Relaxed structures: Pm-3m Pd3Sn(111) on F-43m BAs(111)B

4 cells of Pd3Sn(111) on 12 of BAs(111)B, with [1-10] along [1-21]; the film is strained by +3.7% and +3.7% in the plane and −3.0% along its normal. The learned potential PET-MAD placed the film on the substrate, for up to three pairs of terminations. DFT then relaxed up to 6 Å on each side of the interface, with the rest of the substrate held and the rest of the film rigid, and the same atoms of each slab alone.

The interface (96 As, 96 B, 60 Pd and 20 Sn atoms), relaxed in r2SCAN+rVV10:
272
Lattice="0 11.7097 0 -10.1409 -5.8548 0 0 0 44.8" pbc="T T F"
B -8.447 -4.798 6.887
B -10.07 -1.989 6.886
B -6.825 -1.984 6.888
B -5.067 1.057 6.887
B -6.69 3.866 6.886
B -3.445 3.871 6.888
B -1.687 6.912 6.887
B -3.31 9.72 6.886
B -0.064 9.726 6.888
As -8.448 -0.839 7.028
As -1.688 -0.839 7.028
As -10.026 1.893 7.027
As -6.873 1.886 7.029
As -3.265 1.893 7.027
As -0.113 1.885 7.029
As -5.068 5.016 7.028
As -6.646 7.748 7.027
As -3.493 7.74 7.029
As -5.067 -0.972 7.089
As -8.447 4.883 7.089
As -1.687 4.883 7.089
B -8.447 -0.965 9.176
B -5.067 -0.973 9.234
B -1.687 -0.965 9.176
B -10.131 1.949 9.178
B -6.765 1.949 9.177
B -3.371 1.949 9.178
B -0.004 1.949 9.177
B -8.447 4.881 9.234
B -5.067 4.89 9.176
B -1.687 4.881 9.234
B -6.751 7.804 9.178
B -3.385 7.804 9.177
As -8.448 -2.924 9.869
As -10.134 0.005 9.883
As -6.761 0.005 9.883
As -3.373 0.005 9.883
As -0.001 0.005 9.883
As -8.448 2.926 9.883
As -5.068 2.931 9.869
As -1.688 2.926 9.883
As -6.753 5.86 9.883
As -3.381 5.86 9.883
As -5.068 8.781 9.883
As -1.687 8.786 9.869
B -8.451 -2.927 11.94
B -5.07 -2.927 11.94
B -6.761 0 11.94
B -3.38 0 11.94
B 0 0 11.94
B -8.451 2.927 11.94
B -5.07 2.927 11.94
B -1.69 2.927 11.94
B -6.761 5.855 11.94
B -3.38 5.855 11.94
B 0 5.855 11.94
B -1.69 8.782 11.94
As -8.451 -4.879 12.63
As -6.761 -1.952 12.63
As -3.38 -1.952 12.63
As -8.451 0.976 12.63
As -5.07 0.976 12.63
As -1.69 0.976 12.63
As -6.761 3.903 12.63
As -3.38 3.903 12.63
As 0 3.903 12.63
As -5.07 6.831 12.63
As -1.69 6.831 12.63
As 0 9.758 12.63
B -8.451 -4.879 14.7
B -6.761 -1.952 14.7
B -3.38 -1.952 14.7
B -8.451 0.976 14.7
B -5.07 0.976 14.7
B -1.69 0.976 14.7
B -6.761 3.903 14.7
B -3.38 3.903 14.7
B 0 3.903 14.7
B -5.07 6.831 14.7
B -1.69 6.831 14.7
B 0 9.758 14.7
As -6.761 -3.903 15.39
As -8.451 -0.976 15.39
As -5.07 -0.976 15.39
As -1.69 -0.976 15.39
As -6.761 1.952 15.39
As -3.38 1.952 15.39
As 0 1.952 15.39
As -8.451 4.879 15.39
As -5.07 4.879 15.39
As -1.69 4.879 15.39
As -3.38 7.807 15.39
As 0 7.807 15.39
B -6.761 -3.903 17.46
B -8.451 -0.976 17.46
B -5.07 -0.976 17.46
B -1.69 -0.976 17.46
B -6.761 1.952 17.46
B -3.38 1.952 17.46
B 0 1.952 17.46
B -8.451 4.879 17.46
B -5.07 4.879 17.46
B -1.69 4.879 17.46
B -3.38 7.807 17.46
B 0 7.806 17.46
As -8.451 -2.927 18.15
As -5.07 -2.927 18.15
As -6.761 0 18.15
As -3.38 0 18.15
As 0 0 18.15
As -8.451 2.927 18.15
As -5.07 2.927 18.15
As -1.69 2.927 18.15
As -6.761 5.855 18.15
As -3.38 5.855 18.15
As 0 5.855 18.15
As -1.69 8.782 18.15
B -8.451 -2.927 20.22
B -5.07 -2.927 20.22
B -6.761 0 20.22
B -3.38 0 20.22
B 0 0 20.22
B -8.451 2.927 20.22
B -5.07 2.927 20.22
B -1.69 2.927 20.22
B -6.761 5.855 20.22
B -3.38 5.855 20.22
B 0 5.855 20.22
B -1.69 8.782 20.22
As -8.451 -4.879 20.91
As -6.761 -1.952 20.91
As -3.38 -1.952 20.91
As -8.451 0.976 20.91
As -5.07 0.976 20.91
As -1.69 0.976 20.91
As -6.761 3.903 20.91
As -3.38 3.903 20.91
As 0 3.903 20.91
As -5.07 6.831 20.91
As -1.69 6.831 20.91
As 0 9.758 20.91
B -8.463 -4.875 22.981
B -6.762 -1.954 22.981
B -3.392 -1.951 22.978
B -8.47 0.986 22.978
B -5.087 0.971 22.978
B -1.699 0.977 22.975
B -6.769 3.915 22.976
B -3.401 3.91 22.973
B -0.018 3.897 22.98
B -5.077 6.83 22.977
B -1.699 6.84 22.976
B -0.009 9.76 22.979
As -8.463 -0.975 23.635
As -6.78 1.961 23.638
As -3.395 1.955 23.637
As -1.708 4.884 23.637
As -6.767 -3.904 23.657
As -5.082 -0.98 23.701
As -1.702 -0.975 23.654
As -0.015 1.952 23.697
As -8.461 4.883 23.663
As -5.084 4.887 23.704
As -3.392 7.808 23.662
As -0.014 7.814 23.702
B -8.474 -0.966 25.684
B -1.706 -0.971 25.706
B -3.414 1.95 25.678
B -6.818 1.996 25.684
B -8.473 4.895 25.717
B -1.745 4.867 25.683
B -6.733 7.805 25.712
B -3.39 7.806 25.716
B -5.079 -1.01 25.806
B -0.05 1.945 25.803
B -5.096 4.904 25.816
B -0.013 7.852 25.808
As -8.423 -2.955 26.419
As -3.369 0.025 26.414
As -6.776 0.067 26.415
As -5.104 2.896 26.399
As -1.768 2.955 26.413
As -0.078 5.84 26.407
As -8.443 2.98 26.488
As -6.833 5.885 26.49
As -3.364 5.888 26.482
As -5.066 8.719 26.503
As -1.756 8.813 26.469
As -0.022 11.668 26.467
B -8.464 -0.988 27.565
B -3.448 2.124 28.624
Pd -5.381 2.317 28.799
Pd -2.065 3.462 28.821
Pd -7.903 -2.59 28.874
Pd -10.115 -0.615 28.856
Pd -3.061 0.163 28.865
Pd -7.406 0.338 28.86
Pd -7.99 3.261 28.938
Pd -2.838 6.135 28.925
Pd -7.435 6.221 28.933
Pd -5.17 7.964 28.945
Pd -2.403 9.013 28.936
Pd -0.057 10.988 28.917
Sn -10.119 -3.968 29.21
Sn -5.304 -1.176 29.219
Sn -5.164 4.941 29.192
Sn -0.065 7.801 29.197
B -1.753 10.64 30.025
Pd -5.869 0.54 31.245
Pd -1.046 6.34 31.247
Pd -8.498 -4.088 31.276
Pd -6.167 -2.494 31.314
Pd -3.466 -1.206 31.262
Sn -8.523 -1.001 31.291
Pd -1.117 0.515 31.265
Pd -8.458 1.761 31.276
Pd -6.091 3.395 31.251
Pd -0.794 3.494 31.264
Pd -3.399 4.689 31.258
Sn -8.429 4.84 31.253
Pd -5.919 6.385 31.305
Sn -3.491 7.666 31.254
Pd -0.752 9.318 31.299
Sn -3.513 1.96 31.355
Pd -9.368 -2.489 33.526
Pd -6.833 -1.026 33.526
Pd -9.368 0.438 33.526
Pd -4.298 0.438 33.526
Sn -6.833 1.902 33.526
Pd -1.763 1.902 33.526
Pd -9.368 3.366 33.526
Pd -4.298 3.366 33.526
Pd -6.833 4.829 33.526
Sn -1.763 4.829 33.526
Pd -9.368 6.293 33.526
Pd -4.298 6.293 33.526
Sn -6.833 7.757 33.526
Pd -1.763 7.757 33.526
Pd -4.298 9.22 33.526
Sn -1.763 10.684 33.526
Pd -7.688 -2.483 35.738
Pd -7.683 0.432 35.737
Pd -2.617 0.445 35.738
Pd -5.138 1.907 35.733
Pd -7.688 3.372 35.738
Pd -2.613 3.359 35.737
Pd -0.068 4.835 35.733
Pd -7.683 6.287 35.737
Pd -2.617 6.299 35.738
Pd -5.138 7.762 35.733
Pd -2.613 9.214 35.737
Pd -0.068 10.69 35.733
Sn -5.135 -1.028 35.757
Sn -0.065 1.9 35.757
Sn -5.135 4.827 35.757
Sn -0.065 7.754 35.757
Pd -8.523 -3.949 37.922
Pd -5.98 -2.48 37.916
Pd -3.452 -1.021 37.922
Pd -5.979 0.427 37.911
Pd -0.909 0.447 37.916
Pd -8.523 1.906 37.922
Pd -5.98 3.374 37.916
Pd -0.909 3.355 37.911
Pd -3.452 4.834 37.922
Pd -5.979 6.282 37.911
Pd -0.909 6.302 37.916
Pd -0.909 9.21 37.911
Sn -8.53 -1.028 37.968
Sn -3.46 1.899 37.968
Sn -8.53 4.827 37.968
Sn -3.46 7.754 37.968

The strained slab of Pm-3m Pd3Sn(111) alone (60 Pd and 20 Sn atoms), relaxed in r2SCAN+rVV10:
80
Lattice="0 11.7097 0 -10.1409 -5.8548 0 0 0 22.4" pbc="T T F"
Pd -7.776 -2.468 6.811
Sn -5.225 -1.004 6.797
Pd -7.734 0.455 6.818
Pd -2.706 0.457 6.811
Sn -0.153 1.924 6.797
Pd -5.215 1.951 6.813
Pd -7.775 3.386 6.812
Pd -2.663 3.381 6.818
Sn -5.224 4.851 6.797
Pd -0.144 4.88 6.813
Pd -7.735 6.31 6.819
Pd -2.706 6.312 6.811
Pd -5.216 7.806 6.812
Sn -0.155 7.779 6.797
Pd -2.664 9.236 6.819
Pd -0.145 10.733 6.812
Pd -8.599 -3.927 8.996
Pd -6.074 -2.454 8.995
Sn -8.595 -0.991 8.966
Pd -3.529 -1 8.996
Pd -6.047 0.479 8.997
Pd -1.003 0.475 8.995
Pd -8.6 1.928 8.995
Sn -3.525 1.935 8.966
Pd -6.074 3.402 8.995
Pd -0.976 3.407 8.997
Sn -8.596 4.863 8.966
Pd -3.528 4.854 8.996
Pd -6.046 6.333 8.996
Pd -1.004 6.33 8.995
Sn -3.526 7.79 8.966
Pd -0.976 9.262 8.998
Pd -9.443 -5.385 11.202
Sn -6.908 -3.921 11.202
Pd -9.443 -2.458 11.202
Pd -4.372 -2.458 11.202
Pd -6.908 -0.994 11.202
Sn -1.837 -0.994 11.202
Pd -9.443 0.47 11.202
Pd -4.372 0.47 11.202
Sn -6.908 1.933 11.202
Pd -1.837 1.933 11.202
Pd -9.443 3.397 11.202
Pd -4.372 3.397 11.202
Pd -6.908 4.861 11.202
Sn -1.837 4.861 11.202
Pd -4.372 6.324 11.202
Pd -1.837 7.788 11.202
Pd -7.762 -2.451 13.414
Sn -5.21 -0.996 13.434
Pd -7.758 0.463 13.413
Pd -2.692 0.476 13.414
Pd -5.213 1.939 13.409
Sn -0.14 1.931 13.434
Pd -7.762 3.404 13.414
Pd -2.688 3.391 13.413
Sn -5.21 4.859 13.434
Pd -0.143 4.866 13.409
Pd -7.758 6.318 13.413
Pd -2.692 6.331 13.414
Pd -5.213 7.794 13.409
Sn -0.14 7.786 13.434
Pd -2.688 9.246 13.413
Pd -0.143 10.721 13.409
Pd -8.598 -3.917 15.598
Pd -6.054 -2.449 15.593
Sn -8.605 -0.997 15.644
Pd -3.527 -0.99 15.598
Pd -6.054 0.459 15.588
Pd -0.984 0.479 15.593
Pd -8.598 1.938 15.598
Sn -3.534 1.931 15.644
Pd -6.054 3.406 15.593
Pd -0.983 3.386 15.588
Sn -8.605 4.858 15.644
Pd -3.527 4.865 15.598
Pd -6.054 6.314 15.588
Pd -0.984 6.333 15.593
Sn -3.534 7.786 15.644
Pd -0.983 9.241 15.588

The interface (96 As, 96 B, 60 Pd and 20 Sn atoms), relaxed in r2SCAN+rVV10:
272
Lattice="0 11.7097 0 -10.1409 -5.8548 0 0 0 46.08" pbc="T T F"
As -5.043 -2.898 6.5
As -8.424 2.957 6.5
As -1.663 2.957 6.5
B -6.549 -3.782 7.988
B -9.93 2.073 7.988
B -6.967 2.083 8
B -3.169 2.073 7.988
B -0.207 2.083 8
B -3.587 7.938 8
B -5.053 -1.204 8.052
B -8.433 4.651 8.052
B -1.673 4.651 8.052
B -8.432 -0.959 8.283
B -1.672 -0.959 8.283
B -5.052 4.896 8.283
As -10.099 -5.822 8.512
As -8.44 -2.928 8.512
As -6.718 0.033 8.512
As -3.383 0.029 8.511
As -5.059 2.927 8.512
As -6.764 5.884 8.511
As -3.338 5.888 8.512
As -0.003 5.883 8.511
As -1.679 8.782 8.512
As -5.09 -2.916 9.145
As -8.47 2.939 9.145
As -1.709 2.939 9.145
B -10.138 -5.841 10.717
B -8.453 -2.939 10.734
B -6.758 0.014 10.717
B -3.381 0.015 10.715
B -5.073 2.916 10.734
B -6.762 5.87 10.715
B -3.377 5.869 10.717
B -0.001 5.87 10.715
B -1.692 8.77 10.734
B -8.448 2.915 11.065
B -1.687 2.915 11.065
B -5.067 8.77 11.065
As -5.068 0.97 11.434
As -8.448 6.825 11.434
As -1.688 6.825 11.434
As -10.119 -1.923 11.492
As -6.786 -1.936 11.487
As -3.358 -1.923 11.492
As -8.451 0.942 11.495
As -1.691 0.942 11.495
As -6.738 3.932 11.492
As -3.405 3.919 11.487
As -5.071 6.797 11.495
As -0.025 9.773 11.487
B -8.451 -4.879 13.549
B -6.761 -1.952 13.549
B -3.38 -1.952 13.549
B -8.451 0.976 13.549
B -5.07 0.976 13.549
B -1.69 0.976 13.549
B -6.761 3.903 13.549
B -3.38 3.903 13.549
B 0 3.903 13.549
B -5.07 6.831 13.549
B -1.69 6.831 13.549
B 0 9.758 13.549
As -6.761 -3.903 14.239
As -8.451 -0.976 14.239
As -5.07 -0.976 14.239
As -1.69 -0.976 14.239
As -6.761 1.952 14.239
As -3.38 1.952 14.239
As 0 1.952 14.239
As -8.451 4.879 14.239
As -5.07 4.879 14.239
As -1.69 4.879 14.239
As -3.38 7.807 14.239
As 0 7.807 14.239
B -6.761 -3.903 16.309
B -8.451 -0.976 16.309
B -5.07 -0.976 16.309
B -1.69 -0.976 16.309
B -6.761 1.952 16.309
B -3.38 1.952 16.309
B 0 1.952 16.309
B -8.451 4.879 16.309
B -5.07 4.879 16.309
B -1.69 4.879 16.309
B -3.38 7.807 16.309
B 0 7.806 16.309
As -8.451 -2.927 16.999
As -5.07 -2.927 16.999
As -6.761 0 16.999
As -3.38 0 16.999
As 0 0 16.999
As -8.451 2.927 16.999
As -5.07 2.927 16.999
As -1.69 2.927 16.999
As -6.761 5.855 16.999
As -3.38 5.855 16.999
As 0 5.855 16.999
As -1.69 8.782 16.999
B -8.451 -2.927 19.069
B -5.07 -2.927 19.069
B -6.761 0 19.069
B -3.38 0 19.069
B 0 0 19.069
B -8.451 2.927 19.069
B -5.07 2.927 19.069
B -1.69 2.927 19.069
B -6.761 5.855 19.069
B -3.38 5.855 19.069
B 0 5.855 19.069
B -1.69 8.782 19.069
As -8.451 -4.879 19.759
As -6.761 -1.952 19.759
As -3.38 -1.952 19.759
As -8.451 0.976 19.759
As -5.07 0.976 19.759
As -1.69 0.976 19.759
As -6.761 3.903 19.759
As -3.38 3.903 19.759
As 0 3.903 19.759
As -5.07 6.831 19.759
As -1.69 6.831 19.759
As 0 9.758 19.759
B -8.451 -4.879 21.829
B -6.761 -1.952 21.829
B -3.38 -1.952 21.829
B -8.451 0.976 21.829
B -5.07 0.976 21.829
B -1.69 0.976 21.829
B -6.761 3.903 21.829
B -3.38 3.903 21.829
B 0 3.903 21.829
B -5.07 6.831 21.829
B -1.69 6.831 21.829
B 0 9.758 21.829
As -6.761 -3.903 22.519
As -8.451 -0.976 22.519
As -5.07 -0.976 22.519
As -1.69 -0.976 22.519
As -6.761 1.952 22.519
As -3.38 1.952 22.519
As 0 1.952 22.519
As -8.451 4.879 22.519
As -5.07 4.879 22.519
As -1.69 4.879 22.519
As -3.38 7.807 22.519
As 0 7.806 22.519
B -3.385 1.955 24.481
B -6.755 7.808 24.481
B -0.001 7.801 24.481
B -8.452 -0.972 24.636
B -5.073 -0.98 24.636
B 0 1.942 24.634
B -6.756 1.951 24.636
B -8.458 4.883 24.633
B -5.071 4.875 24.64
B -1.686 4.881 24.64
B -3.383 7.808 24.64
B -1.682 10.737 24.634
As -8.41 -2.956 25.261
As -5.118 -2.955 25.317
As -6.76 0 25.308
As -3.375 0.048 25.261
As -10.138 0.055 25.315
As -8.494 2.906 25.26
As -5.023 2.898 25.317
As -1.729 2.897 25.271
As -6.768 5.904 25.271
As -3.38 5.854 25.307
As -1.643 8.762 25.272
As 0.001 11.709 25.35
B -7.74 -3.357 27.164
B -3.363 0.828 27.164
B -9.174 2.525 27.162
B -2.403 2.483 27.176
B -6.789 6.691 27.178
B -0.947 8.384 27.177
B -5.841 -3.367 27.253
B -10.132 0.884 27.251
B -4.309 2.475 27.254
B -3.38 5.853 27.35
B -6.76 0.001 27.355
B -0.002 0 27.439
As -8.312 1.045 28.249
As -3.284 3.98 28.243
As -5.05 6.703 28.243
As -1.806 6.871 28.242
As -8.509 -4.874 28.265
As -6.891 -1.869 28.252
As -5.074 0.814 28.252
As -1.665 0.92 28.263
As -10.101 3.948 28.265
Pd -2.259 1.364 30.631
Pd -2.728 4.202 30.629
Pd -5.145 6.114 30.629
Pd -7.847 7.129 30.634
Pd -2.283 7.267 30.622
Pd -0.054 9.085 30.634
Sn -4.977 -2.864 30.725
Pd -7.373 -1.593 30.651
Pd -5.084 0.272 30.656
Pd -7.86 1.325 30.654
Sn -5.191 2.99 30.722
Sn -0.023 5.742 30.727
Pd -10.086 -2.786 30.752
Pd -2.685 -1.48 30.757
Pd -7.522 4.291 30.753
Sn -0.012 0.004 30.95
Sn -3.384 5.866 32.845
Sn -8.433 -2.918 32.892
Pd -5.813 -1.359 32.917
Pd -8.442 -0.136 32.914
Sn -3.4 0.032 32.892
Pd -6.066 1.518 32.918
Pd -3.434 2.805 32.887
Sn -8.467 2.916 32.888
Pd -1.016 4.43 32.91
Pd -5.814 4.524 32.909
Pd -6.024 7.425 32.889
Pd -0.723 7.365 32.892
Pd -3.345 8.636 32.909
Pd -0.818 1.555 32.994
Pd -8.412 5.795 32.995
Pd -0.939 10.246 32.997
Pd -9.302 -4.385 35.148
Pd -6.767 -2.921 35.148
Pd -9.302 -1.457 35.148
Pd -4.232 -1.457 35.148
Sn -6.767 0.007 35.148
Pd -1.696 0.007 35.148
Pd -9.302 1.47 35.148
Pd -4.232 1.47 35.148
Pd -6.767 2.934 35.148
Sn -1.696 2.934 35.148
Pd -9.302 4.398 35.148
Pd -4.232 4.398 35.148
Sn -6.767 5.861 35.148
Pd -1.696 5.861 35.148
Pd -4.232 7.325 35.148
Sn -1.696 8.789 35.148
Sn -10.14 -5.85 37.38
Pd -7.622 -4.378 37.36
Sn -5.069 -2.923 37.38
Pd -7.617 -1.463 37.359
Pd -2.551 -1.451 37.36
Sn -10.14 0.004 37.38
Pd -5.072 0.012 37.355
Pd -7.622 1.477 37.36
Pd -2.547 1.464 37.359
Sn -5.069 2.932 37.38
Pd -0.002 2.94 37.355
Pd -7.617 4.391 37.359
Pd -2.551 4.404 37.36
Pd -5.072 5.867 37.355
Pd -2.547 7.319 37.359
Pd -0.002 8.794 37.355
Pd -5.913 -1.468 39.534
Pd -8.457 0.011 39.544
Pd -5.914 1.479 39.539
Pd -0.843 1.46 39.534
Pd -3.386 2.939 39.544
Pd -5.913 4.387 39.534
Pd -0.843 4.407 39.539
Pd -8.457 5.866 39.544
Pd -5.914 7.334 39.539
Pd -0.843 7.314 39.534
Pd -3.386 8.793 39.544
Pd -0.843 10.261 39.539
Sn -8.464 -2.923 39.59
Sn -3.394 0.004 39.59
Sn -8.464 2.932 39.59
Sn -3.394 5.859 39.59
